Relaxed structures: I4/mmm WSi2(001) on Fm-3m NaF(100)

1 cell of WSi2(001) on 1 of NaF(100), with [010] along [011]; the film is strained by +0.3% and +0.3% in the plane and +0.0% along its normal. The learned potential PET-MAD placed the film on the substrate, for up to three pairs of terminations. DFT then relaxed up to 6 Å on each side of the interface, with the rest of the substrate held and the rest of the film rigid, and the same atoms of each slab alone.

The interface (8 F, 8 Na, 6 Si and 3 W atoms), relaxed in r2SCAN+rVV10:
25
Lattice="3.2144 0 0 0 3.2144 0 0 0 43.2" pbc="T T F"
F 0.002 3.213 7.414
Na 1.608 1.604 7.45
Na 0.006 0.003 9.725
F 1.615 1.611 9.73
F 0 0 12.019
Na 1.607 1.607 12.019
Na 0 0 14.292
F 1.607 1.607 14.292
F 0 0 16.565
Na 1.607 1.607 16.565
Na 3.213 0.002 18.85
F 1.605 1.609 18.843
F 3.212 0.002 21.131
Na 1.606 1.609 21.121
Na 3.212 0.004 23.44
F 1.604 1.611 23.384
Si 1.599 1.611 26.148
W 3.206 0.004 27.327
Si 1.599 1.611 28.626
Si 3.206 0.003 29.911
W 1.598 1.611 31.207
Si 3.207 0.003 32.493
Si 1.602 1.609 33.796
W 3.208 0.003 35.048
Si 1.604 1.609 36.316

The strained slab of I4/mmm WSi2(001) alone (6 Si and 3 W atoms), relaxed in r2SCAN+rVV10:
9
Lattice="3.2144 0 0 0 3.2144 0 0 0 24" pbc="T T F"
Si 1.591 1.619 6.923
W 3.199 0.011 8.126
Si 1.591 1.619 9.411
Si 3.199 0.012 10.706
W 1.591 1.619 11.999
Si 3.2 0.011 13.286
Si 1.595 1.617 14.588
W 3.201 0.011 15.84
Si 1.597 1.617 17.108
